Relaxed structures: P-3m1 MgI2(0001) on P21/m V2O5(001)

3 cells of MgI2(0001) on 2 of V2O5(001), with [01-10] along [010]; the film is strained by +0.2% and −1.4% in the plane and +0.5% along its normal. The learned potential PET-MAD placed the film on the substrate, for up to three pairs of terminations. DFT then relaxed up to 6 Å on each side of the interface, with the rest of the substrate held and the rest of the film rigid, and the same atoms of each slab alone.

The interface (18 I, 9 Mg, 60 O and 24 V atoms), relaxed in r2SCAN+rVV10:
111
Lattice="-7.0981 0 0 -3.549 -6.2482 0 0 0 53.76" pbc="T T F"
O -7.982 -4.368 6.601
O -4.433 -4.368 6.601
O -4.438 -0.365 7.982
O -0.889 -0.365 7.982
V -7.984 -4.764 8.105
V -4.435 -4.764 8.105
O -9.762 -4.739 8.717
O -6.213 -4.739 8.717
O -7.988 -2.866 8.847
O -4.439 -2.866 8.847
V -4.439 -1.341 9.402
V -0.89 -1.341 9.402
O -6.213 -1.039 9.864
O -2.664 -1.039 9.864
O -7.989 -5.428 10.345
O -4.439 -5.428 10.345
V -9.764 -5.114 10.791
V -6.215 -5.114 10.791
O -6.213 -3.585 11.32
O -2.664 -3.585 11.32
O -7.988 -1.719 11.492
O -4.439 -1.719 11.492
V -6.214 -1.681 12.095
V -2.665 -1.681 12.095
O -9.76 -6.097 12.222
O -6.211 -6.097 12.222
O -7.985 -4.295 13.593
O -4.436 -4.295 13.593
O -6.211 -2.102 13.603
O -2.662 -2.102 13.603
O -4.436 -0.3 14.974
O -0.887 -0.3 14.974
V -7.985 -4.694 15.118
V -4.436 -4.694 15.118
O -9.76 -4.689 15.718
O -6.211 -4.689 15.718
O -7.985 -2.823 15.872
O -4.436 -2.823 15.872
V -4.436 -1.274 16.403
V -0.887 -1.274 16.403
O -6.211 -0.961 16.874
O -2.662 -0.961 16.874
O -7.985 -5.398 17.318
O -4.436 -5.398 17.318
V -9.76 -5.086 17.789
V -6.211 -5.086 17.789
O -6.211 -3.537 18.32
O -2.662 -3.537 18.32
O -7.985 -1.671 18.474
O -4.436 -1.671 18.474
V -6.211 -1.665 19.074
V -2.662 -1.665 19.074
O -9.76 -6.059 19.218
O -6.211 -6.059 19.218
O -7.985 -4.258 20.589
O -4.436 -4.258 20.589
O -6.211 -2.064 20.599
O -2.662 -2.064 20.599
O -4.438 -0.245 21.971
O -0.889 -0.24 21.97
V -7.986 -4.642 22.101
V -4.437 -4.639 22.102
O -6.213 -4.625 22.705
O -2.662 -4.625 22.705
O -7.987 -2.756 22.854
O -4.438 -2.754 22.863
V -4.438 -1.217 23.393
V -0.889 -1.22 23.388
O -6.211 -0.902 23.863
O -2.665 -0.903 23.863
O -7.987 -5.326 24.321
O -4.438 -5.321 24.317
V -9.762 -5.015 24.782
V -6.212 -5.015 24.782
O -6.214 -3.481 25.322
O -2.662 -3.481 25.322
O -7.987 -1.601 25.444
O -4.438 -1.606 25.489
V -6.221 -1.58 26.064
V -2.656 -1.581 26.064
O -9.768 -5.98 26.218
O -6.207 -5.98 26.218
O -6.289 -2.012 27.563
O -2.59 -2.013 27.563
I -7.994 -4.47 30.067
I -0.9 -0.289 30.096
I -4.447 -2.397 30.182
Mg -5.639 -4.48 31.788
Mg -2.064 -2.39 31.772
Mg -5.631 -0.286 31.776
I -3.25 -4.474 33.47
I -6.82 -2.384 33.466
I -3.257 -0.297 33.467
I -7.975 -4.47 37.012
I -4.426 -2.388 37.012
I -0.877 -0.305 37.012
Mg -5.609 -4.47 38.686
Mg -2.06 -2.388 38.686
Mg -5.609 -0.305 38.686
I -3.243 -4.47 40.361
I -6.792 -2.388 40.361
I -3.243 -0.305 40.361
I -7.968 -4.477 43.884
I -4.419 -2.394 43.884
I -0.87 -0.311 43.884
Mg -5.601 -4.478 45.552
Mg -2.051 -2.395 45.552
Mg -5.601 -0.312 45.552
I -3.232 -4.476 47.212
I -6.781 -2.393 47.212
I -3.232 -0.31 47.212

The strained slab of P-3m1 MgI2(0001) alone (18 I and 9 Mg atoms), relaxed in r2SCAN+rVV10:
27
Lattice="-7.0981 0 0 -3.549 -6.2482 0 0 0 30.24" pbc="T T F"
I -8.005 -4.478 6.597
I -4.459 -2.394 6.595
I -0.908 -0.31 6.594
Mg -5.639 -4.474 8.261
Mg -2.09 -2.391 8.26
Mg -5.639 -0.308 8.262
I -3.272 -4.475 9.929
I -6.822 -2.393 9.929
I -3.271 -0.311 9.929
I -7.987 -4.474 13.446
I -4.438 -2.391 13.446
I -0.889 -0.309 13.446
Mg -5.621 -4.474 15.12
Mg -2.072 -2.391 15.12
Mg -5.621 -0.309 15.12
I -3.255 -4.474 16.794
I -6.804 -2.391 16.794
I -3.255 -0.309 16.794
I -7.98 -4.481 20.317
I -4.431 -2.398 20.317
I -0.882 -0.315 20.317
Mg -5.613 -4.481 21.986
Mg -2.064 -2.398 21.986
Mg -5.613 -0.316 21.986
I -3.244 -4.479 23.646
I -6.793 -2.397 23.646
I -3.244 -0.314 23.646
